Relaxed structures from a DFT study of the reaction N-H* + SiMe3(NMe2) → N-SiMe3* + HNMe2 (first ligand exchange) on GaN(10-10), with one NH2 on each top Ga and one H on each top N

They can include metastable forms and reference structures, such as a clean host or a free molecule. Learned potentials proposed many of the starting structures, and made any amorphous part.

A slab (C3Ga48H44N60Si), relaxed in r2SCAN+rVV10 with the first 72 atoms held:
156
Lattice="10.8451 0 0 -4.9375 9.0948 0 0 0 32.5" pbc="T T F"
H 2.153 0.94 6
H 4.947 2.454 6.001
H 7.739 3.969 6
H -0.313 5.485 6.001
H 2.476 7.003 6
H 5.271 8.517 6.001
H 4.32 0.944 6.148
H 7.113 2.458 6.148
H -0.94 3.975 6.149
H 1.854 5.49 6.149
H 4.644 7.007 6.148
H -3.407 8.523 6.148
N 1.445 0.383 6.471
N 4.237 1.899 6.471
N 7.03 3.414 6.471
N -1.023 4.93 6.472
N 1.769 6.446 6.472
N 4.561 7.962 6.471
H 8.385 1.216 7.479
H 0.332 2.733 7.479
H 3.125 4.248 7.479
H 5.918 5.764 7.479
H -2.135 7.279 7.479
H 0.656 8.796 7.479
Ga 1.394 0.711 8.309
Ga 4.186 2.227 8.309
Ga 6.979 3.743 8.309
Ga -1.074 5.258 8.309
Ga 1.718 6.775 8.31
Ga 4.51 8.29 8.309
N 8.537 0.934 8.448
N 0.484 2.45 8.448
N 3.276 3.966 8.448
N 6.068 5.481 8.448
N -1.985 6.997 8.448
N 0.807 8.513 8.448
Ga 6.809 0.778 9.312
N 3.084 0.95 9.274
Ga -1.244 2.294 9.312
N 5.876 2.466 9.274
Ga 1.548 3.81 9.312
N 8.668 3.982 9.274
Ga 4.341 5.326 9.312
N 0.615 5.498 9.275
Ga -3.712 6.841 9.312
N 3.407 7.013 9.274
Ga -0.92 8.357 9.312
N 6.199 8.529 9.274
N 7.122 0.198 11.128
Ga 2.79 1.514 11.105
N -0.93 1.714 11.127
Ga 5.582 3.03 11.106
N 1.862 3.23 11.127
Ga 8.374 4.546 11.106
N 4.654 4.745 11.127
Ga 0.321 6.062 11.106
N -3.399 6.261 11.127
Ga 3.113 7.577 11.106
N -0.607 7.777 11.128
Ga 5.905 9.093 11.105
Ga 5.421 0.001 12.048
N 1.697 0.198 12.031
Ga 8.213 1.517 12.048
N 4.489 1.714 12.031
Ga 0.16 3.033 12.048
N 7.282 3.229 12.032
Ga 2.952 4.549 12.048
N -0.771 4.745 12.032
Ga 5.745 6.064 12.048
N 2.021 6.261 12.031
Ga -2.309 7.58 12.048
N 4.813 7.777 12.031
Ga 1.394 0.759 13.863
N 8.516 0.956 13.878
Ga 4.188 2.275 13.862
N 0.459 2.469 13.88
Ga 6.979 3.791 13.864
N 3.256 3.986 13.874
Ga -1.075 5.306 13.862
N 6.048 5.503 13.876
Ga 1.719 6.823 13.863
N -2.006 7.017 13.875
Ga 4.51 8.34 13.862
N 0.789 8.535 13.878
Ga 6.818 0.757 14.803
N 3.099 0.955 14.781
Ga 9.604 2.271 14.808
N 5.888 2.471 14.785
Ga 1.556 3.787 14.795
N -2.164 3.987 14.787
Ga 4.347 5.304 14.797
N 0.628 5.501 14.78
Ga 7.139 6.822 14.797
N 3.421 7.021 14.785
Ga -0.913 8.334 14.796
N 6.209 8.536 14.786
Ga -0.009 0.024 16.603
N 7.12 0.203 16.635
Ga 2.788 1.528 16.6
N 9.89 1.71 16.646
Ga 5.571 3.047 16.602
N 1.859 3.223 16.62
Ga -2.473 4.57 16.604
N 4.644 4.74 16.622
Ga 0.317 6.078 16.597
N 7.437 6.259 16.624
Ga 3.104 7.6 16.601
N -0.618 7.768 16.619
N 1.718 0.173 17.472
N 4.515 1.677 17.487
N 7.291 3.225 17.481
N -0.744 4.716 17.485
N 2.045 6.233 17.471
N 4.833 7.756 17.482
Ga 8.199 1.503 17.618
Ga 0.178 2.988 17.588
Ga 2.957 4.512 17.582
Ga 5.752 6.022 17.58
Ga -2.305 7.546 17.584
Ga 0.496 9.041 17.591
H 1.531 0.561 18.406
H 4.339 2.042 18.428
H 7.099 3.603 18.415
H -0.913 5.094 18.423
H 1.847 6.62 18.403
H 4.676 8.084 18.436
N 0.53 2.258 19.294
N 3.284 3.875 19.328
N 6.044 5.389 19.329
N -2 6.907 19.331
N 0.819 8.278 19.284
N 8.347 0.974 19.426
H 7.981 0.024 19.492
H 0.059 7.649 19.54
H -0.281 1.711 19.585
H 2.64 3.127 19.574
H 5.31 4.736 19.598
H -2.703 6.219 19.593
H 0.65 2.966 20.01
H -2.094 4.004 19.967
H 6.074 6.105 20.046
H -2.02 7.623 20.05
H 0.912 8.95 20.034
H 3.198 4.575 20.057
H 5.602 2.513 20.329
Si 7.964 1.812 20.896
C 8.764 3.506 20.938
C 6.123 2.09 21.193
H -1.045 3.461 21.276
H 5.592 1.183 21.493
H 8.218 4.153 21.628
H 5.999 2.806 22.012
H 9.683 0.651 22.265
C 8.6 0.782 22.325
H 3.207 8.882 22.321
H 8.369 1.245 23.288

A slab (C3Ga48H44N60Si), relaxed in r2SCAN+rVV10 with the first 72 atoms held:
156
Lattice="10.8451 0 0 -4.9375 9.0948 0 0 0 32.5" pbc="T T F"
H 2.153 0.94 6
H 4.947 2.454 6.001
H 7.739 3.969 6
H -0.313 5.485 6.001
H 2.476 7.003 6
H 5.271 8.517 6.001
H 4.32 0.944 6.148
H 7.113 2.458 6.148
H -0.94 3.975 6.149
H 1.854 5.49 6.149
H 4.644 7.007 6.148
H -3.407 8.523 6.148
N 1.445 0.383 6.471
N 4.237 1.899 6.471
N 7.03 3.414 6.471
N -1.023 4.93 6.472
N 1.769 6.446 6.472
N 4.561 7.962 6.471
H 8.385 1.216 7.479
H 0.332 2.733 7.479
H 3.125 4.248 7.479
H 5.918 5.764 7.479
H -2.135 7.279 7.479
H 0.656 8.796 7.479
Ga 1.394 0.711 8.309
Ga 4.186 2.227 8.309
Ga 6.979 3.743 8.309
Ga -1.074 5.258 8.309
Ga 1.718 6.775 8.31
Ga 4.51 8.29 8.309
N 8.537 0.934 8.448
N 0.484 2.45 8.448
N 3.276 3.966 8.448
N 6.068 5.481 8.448
N -1.985 6.997 8.448
N 0.807 8.513 8.448
Ga 6.809 0.778 9.312
N 3.084 0.95 9.274
Ga -1.244 2.294 9.312
N 5.876 2.466 9.274
Ga 1.548 3.81 9.312
N 8.668 3.982 9.274
Ga 4.341 5.326 9.312
N 0.615 5.498 9.275
Ga -3.712 6.841 9.312
N 3.407 7.013 9.274
Ga -0.92 8.357 9.312
N 6.199 8.529 9.274
N 7.122 0.198 11.128
Ga 2.79 1.514 11.105
N -0.93 1.714 11.127
Ga 5.582 3.03 11.106
N 1.862 3.23 11.127
Ga 8.374 4.546 11.106
N 4.654 4.745 11.127
Ga 0.321 6.062 11.106
N -3.399 6.261 11.127
Ga 3.113 7.577 11.106
N -0.607 7.777 11.128
Ga 5.905 9.093 11.105
Ga 5.421 0.001 12.048
N 1.697 0.198 12.031
Ga 8.213 1.517 12.048
N 4.489 1.714 12.031
Ga 0.16 3.033 12.048
N 7.282 3.229 12.032
Ga 2.952 4.549 12.048
N -0.771 4.745 12.032
Ga 5.745 6.064 12.048
N 2.021 6.261 12.031
Ga -2.309 7.58 12.048
N 4.813 7.777 12.031
Ga 1.394 0.76 13.862
N 8.516 0.956 13.879
Ga 4.187 2.274 13.862
N 0.461 2.47 13.88
Ga 6.978 3.79 13.864
N 3.257 3.987 13.873
Ga -1.075 5.305 13.863
N 6.048 5.503 13.876
Ga 1.717 6.823 13.863
N -2.004 7.018 13.874
Ga 4.508 8.34 13.862
N 0.791 8.536 13.88
Ga 6.82 0.757 14.808
N 3.097 0.955 14.78
Ga 9.607 2.271 14.807
N 5.889 2.469 14.785
Ga 1.558 3.788 14.795
N 8.68 3.986 14.785
Ga 4.347 5.305 14.795
N 0.627 5.501 14.783
Ga -3.705 6.823 14.796
N 3.418 7.021 14.788
Ga -0.913 8.336 14.796
N 6.208 8.536 14.782
Ga -0.002 0.025 16.599
N 7.128 0.204 16.648
Ga 2.78 1.525 16.601
N 9.897 1.71 16.644
Ga 5.566 3.047 16.599
N 1.864 3.227 16.618
Ga -2.478 4.569 16.6
N 4.643 4.742 16.62
Ga 0.318 6.079 16.602
N 7.441 6.261 16.62
Ga 3.101 7.597 16.606
N -0.608 7.772 16.619
N 1.719 0.159 17.463
N 4.506 1.682 17.475
N 7.286 3.222 17.482
N -0.746 4.707 17.474
N 2.042 6.235 17.485
N 4.836 7.753 17.468
Ga 8.209 1.512 17.621
Ga 0.189 2.984 17.586
Ga 2.96 4.512 17.588
Ga 5.759 6.019 17.567
Ga -2.286 7.539 17.591
Ga 0.496 9.051 17.585
H 1.549 0.526 18.408
H 4.348 2.031 18.425
H 7.09 3.605 18.412
H -0.946 5.043 18.419
H 1.806 6.61 18.414
H 4.706 8.038 18.437
N 0.572 2.286 19.293
N 3.316 3.897 19.336
N 6.044 5.43 19.325
N 0.806 8.378 19.317
N -2.043 7.081 19.386
N 8.415 1.11 19.453
H 8.607 0.131 19.634
H -0.261 1.805 19.631
H 2.726 3.108 19.584
H 5.301 4.806 19.63
H -2.626 6.317 19.704
H -1.092 6.888 19.675
H 1.533 8.942 19.746
H -0.01 8.489 19.912
H 0.789 2.99 19.989
H 6.145 6.153 20.029
H 3.183 4.59 20.065
H 8.069 4.3 20.185
H 5.645 2.452 20.509
H -1.13 3.806 20.65
Si 8.059 1.942 20.937
C 8.657 3.713 20.895
C 6.228 2.041 21.34
H 5.796 1.073 21.602
H 8.493 4.169 21.877
H 10.014 0.989 22.145
H 6.075 2.709 22.194
C 8.93 0.985 22.29
H 3.665 9.037 22.309
H 8.724 1.408 23.276

A slab (C3Ga48H44N60Si), relaxed in r2SCAN+rVV10 with the first 72 atoms held:
156
Lattice="10.8451 0 0 -4.9375 9.0948 0 0 0 32.5" pbc="T T F"
H 2.153 0.94 6
H 4.947 2.454 6.001
H 7.739 3.969 6
H -0.313 5.485 6.001
H 2.476 7.002 6
H 5.27 8.517 6.001
H 4.32 0.944 6.148
H 7.113 2.458 6.148
H -0.94 3.975 6.149
H 1.854 5.49 6.149
H 4.644 7.007 6.148
H -3.407 8.523 6.148
N 1.445 0.383 6.471
N 4.237 1.899 6.471
N 7.03 3.414 6.471
N -1.023 4.93 6.472
N 1.769 6.446 6.472
N 4.561 7.962 6.471
H 8.385 1.216 7.479
H 0.332 2.733 7.479
H 3.125 4.248 7.479
H 5.918 5.764 7.479
H -2.136 7.279 7.479
H 0.656 8.796 7.479
Ga 1.394 0.711 8.309
Ga 4.186 2.227 8.309
Ga 6.978 3.742 8.309
Ga -1.074 5.258 8.31
Ga 1.718 6.775 8.31
Ga 4.51 8.29 8.309
N 8.537 0.934 8.448
N 0.484 2.45 8.448
N 3.276 3.966 8.448
N 6.068 5.481 8.448
N -1.985 6.997 8.448
N 0.807 8.513 8.448
Ga 6.809 0.778 9.312
N 3.084 0.95 9.274
Ga -1.244 2.294 9.312
N 5.876 2.466 9.274
Ga 1.548 3.81 9.312
N 8.668 3.982 9.274
Ga 4.341 5.326 9.312
N 0.615 5.498 9.275
Ga -3.712 6.842 9.312
N 3.407 7.013 9.274
Ga -0.92 8.357 9.312
N 6.199 8.529 9.274
N 7.122 0.198 11.128
Ga 2.79 1.514 11.105
N -0.93 1.714 11.127
Ga 5.582 3.03 11.106
N 1.862 3.23 11.127
Ga 8.374 4.546 11.106
N 4.654 4.746 11.127
Ga 0.321 6.062 11.106
N -3.399 6.261 11.127
Ga 3.113 7.577 11.106
N -0.607 7.777 11.128
Ga 5.905 9.093 11.105
Ga 5.421 0.001 12.048
N 1.697 0.198 12.031
Ga 8.213 1.517 12.047
N 4.49 1.714 12.031
Ga 0.16 3.033 12.048
N 7.282 3.229 12.032
Ga 2.952 4.549 12.048
N -0.771 4.745 12.031
Ga 5.744 6.064 12.048
N 2.021 6.261 12.031
Ga -2.309 7.58 12.048
N 4.813 7.777 12.031
Ga 1.395 0.76 13.863
N 8.516 0.956 13.878
Ga 4.188 2.275 13.862
N 0.46 2.469 13.88
Ga 6.98 3.791 13.865
N 3.256 3.986 13.874
Ga -1.074 5.306 13.863
N 6.048 5.502 13.876
Ga 1.718 6.823 13.862
N -2.006 7.017 13.875
Ga 4.51 8.34 13.862
N 0.789 8.535 13.877
Ga 6.817 0.758 14.803
N 3.099 0.955 14.781
Ga 9.605 2.271 14.808
N 5.888 2.471 14.785
Ga 1.556 3.788 14.795
N -2.164 3.987 14.788
Ga 4.346 5.304 14.796
N 0.628 5.501 14.781
Ga 7.139 6.821 14.798
N 3.42 7.02 14.783
Ga -0.913 8.334 14.796
N -4.635 8.536 14.785
Ga -0.008 0.024 16.602
N 7.117 0.202 16.634
Ga 2.788 1.53 16.6
N 9.894 1.712 16.647
Ga 5.574 3.048 16.603
N 1.859 3.225 16.619
Ga -2.473 4.568 16.606
N 4.643 4.74 16.622
Ga 0.318 6.078 16.6
N 7.436 6.257 16.625
Ga 3.103 7.601 16.599
N -0.618 7.768 16.619
N 1.72 0.171 17.471
N 4.514 1.682 17.486
N 7.295 3.22 17.482
N -0.744 4.717 17.489
N 2.045 6.234 17.475
N 4.831 7.759 17.476
Ga 8.203 1.497 17.618
Ga 0.181 2.991 17.586
Ga 2.959 4.512 17.584
Ga 5.747 6.027 17.578
Ga -2.305 7.543 17.584
Ga 0.492 9.045 17.588
H 1.54 0.556 18.406
H 4.342 2.046 18.429
H 7.109 3.585 18.421
H -0.924 5.096 18.424
H 1.851 6.617 18.408
H 4.663 8.096 18.427
N 0.547 2.25 19.287
N 3.276 3.869 19.332
N 6.007 5.407 19.334
N -2.002 6.895 19.328
N 0.799 8.305 19.293
N 8.339 0.911 19.405
H 7.87 0.006 19.453
H -0.225 1.636 19.545
H 0.052 7.657 19.536
H 2.623 3.124 19.563
H 5.277 4.743 19.591
H -2.702 6.203 19.586
H 0.616 2.926 20.04
H 6.017 6.127 20.048
H 0.855 8.984 20.043
H 3.174 4.57 20.059
H -2.024 7.606 20.052
H -1.414 3.765 20.21
H 7.705 4.058 20.45
C 8.574 3.517 20.837
Si 8.248 1.681 20.955
H 5.76 1.907 21.131
H -0.33 1.015 21.783
C 6.558 1.501 21.761
H -2.068 3.914 21.836
H 6.313 0.463 22.006
C 9.484 0.881 22.119
H 4.363 8.9 22.189
H 6.54 2.06 22.701
H 9.407 1.292 23.13

A slab (C3Ga48H44N60Si), relaxed in r2SCAN+rVV10 with the first 72 atoms held:
156
Lattice="10.8451 0 0 -4.9375 9.0948 0 0 0 32.5" pbc="T T F"
H 2.153 0.94 6
H 4.947 2.454 6.001
H 7.739 3.969 6
H -0.313 5.485 6.001
H 2.476 7.003 6
H 5.271 8.517 6.001
H 4.32 0.944 6.148
H 7.113 2.458 6.148
H -0.94 3.975 6.149
H 1.854 5.49 6.149
H 4.644 7.007 6.148
H -3.407 8.523 6.148
N 1.445 0.383 6.471
N 4.237 1.899 6.471
N 7.03 3.414 6.471
N -1.023 4.93 6.472
N 1.769 6.446 6.472
N 4.561 7.962 6.471
H 8.385 1.216 7.479
H 0.332 2.733 7.479
H 3.125 4.248 7.479
H 5.918 5.764 7.479
H -2.135 7.279 7.479
H 0.656 8.796 7.479
Ga 1.394 0.711 8.309
Ga 4.186 2.227 8.309
Ga 6.979 3.743 8.309
Ga -1.074 5.258 8.309
Ga 1.718 6.775 8.31
Ga 4.51 8.29 8.309
N 8.537 0.934 8.448
N 0.484 2.45 8.448
N 3.276 3.966 8.448
N 6.068 5.481 8.448
N -1.985 6.997 8.448
N 0.807 8.513 8.448
Ga 6.809 0.778 9.312
N 3.084 0.95 9.274
Ga -1.244 2.294 9.312
N 5.876 2.466 9.274
Ga 1.548 3.81 9.312
N 8.668 3.982 9.274
Ga 4.341 5.326 9.312
N 0.615 5.498 9.275
Ga -3.712 6.841 9.312
N 3.407 7.013 9.274
Ga -0.92 8.357 9.312
N 6.199 8.529 9.274
N 7.122 0.198 11.128
Ga 2.79 1.514 11.105
N -0.93 1.714 11.127
Ga 5.582 3.03 11.106
N 1.862 3.23 11.127
Ga 8.374 4.546 11.106
N 4.654 4.745 11.127
Ga 0.321 6.062 11.106
N -3.399 6.261 11.127
Ga 3.113 7.577 11.106
N -0.607 7.777 11.128
Ga 5.905 9.093 11.105
Ga 5.421 0.001 12.048
N 1.697 0.198 12.031
Ga 8.213 1.517 12.048
N 4.489 1.714 12.031
Ga 0.16 3.033 12.048
N 7.282 3.229 12.032
Ga 2.952 4.549 12.048
N -0.771 4.745 12.032
Ga 5.745 6.064 12.048
N 2.021 6.261 12.031
Ga -2.309 7.58 12.048
N 4.813 7.777 12.031
Ga 1.394 0.76 13.863
N 8.516 0.956 13.878
Ga 4.188 2.275 13.862
N 0.459 2.469 13.88
Ga 6.979 3.791 13.865
N 3.256 3.986 13.874
Ga -1.075 5.306 13.862
N 6.048 5.502 13.876
Ga 1.719 6.823 13.863
N -2.006 7.017 13.875
Ga 4.509 8.34 13.862
N 0.789 8.535 13.878
Ga 6.818 0.757 14.804
N 3.098 0.955 14.781
Ga 9.604 2.271 14.808
N 5.888 2.471 14.785
Ga 1.556 3.787 14.795
N -2.164 3.987 14.787
Ga 4.347 5.305 14.796
N 0.628 5.501 14.779
Ga 7.139 6.822 14.797
N 3.421 7.021 14.785
Ga -0.913 8.334 14.796
N 6.209 8.536 14.786
Ga -0.009 0.024 16.603
N 7.12 0.203 16.635
Ga 2.787 1.529 16.6
N 9.891 1.71 16.646
Ga 5.571 3.047 16.602
N 1.858 3.223 16.62
Ga -2.473 4.57 16.604
N 4.643 4.741 16.622
Ga 0.317 6.078 16.597
N 7.437 6.26 16.624
Ga 3.104 7.6 16.602
N -0.618 7.769 16.619
N 1.718 0.173 17.473
N 4.514 1.678 17.487
N 7.291 3.225 17.481
N -0.744 4.717 17.485
N 2.044 6.233 17.471
N 4.833 7.756 17.482
Ga 8.199 1.503 17.618
Ga 0.178 2.988 17.588
Ga 2.956 4.513 17.582
Ga 5.752 6.022 17.58
Ga -2.305 7.547 17.583
Ga 0.496 9.041 17.591
H 1.531 0.561 18.406
H 4.339 2.041 18.428
H 7.098 3.605 18.414
H -0.912 5.094 18.423
H 1.847 6.621 18.402
H 4.676 8.084 18.437
N 0.53 2.26 19.295
N 3.282 3.877 19.328
N 6.045 5.382 19.326
N -2 6.908 19.331
N 0.82 8.278 19.284
N 8.348 0.974 19.426
H 7.982 0.024 19.493
H 0.058 7.652 19.54
H -0.281 1.712 19.584
H 2.64 3.127 19.573
H 5.306 4.735 19.595
H -2.698 6.215 19.591
H 0.645 2.968 20.011
H -2.072 3.994 19.957
H 6.085 6.095 20.046
H -2.028 7.624 20.05
H 0.914 8.951 20.033
H 3.191 4.577 20.056
H 5.601 2.512 20.334
Si 7.965 1.814 20.895
C 8.765 3.508 20.934
C 6.124 2.088 21.195
H -1.051 3.466 21.293
H 5.594 1.179 21.494
H 8.206 4.164 21.606
H 6 2.801 22.017
H 9.685 0.661 22.268
C 8.601 0.785 22.324
H 3.215 8.882 22.316
H 8.363 1.242 23.288
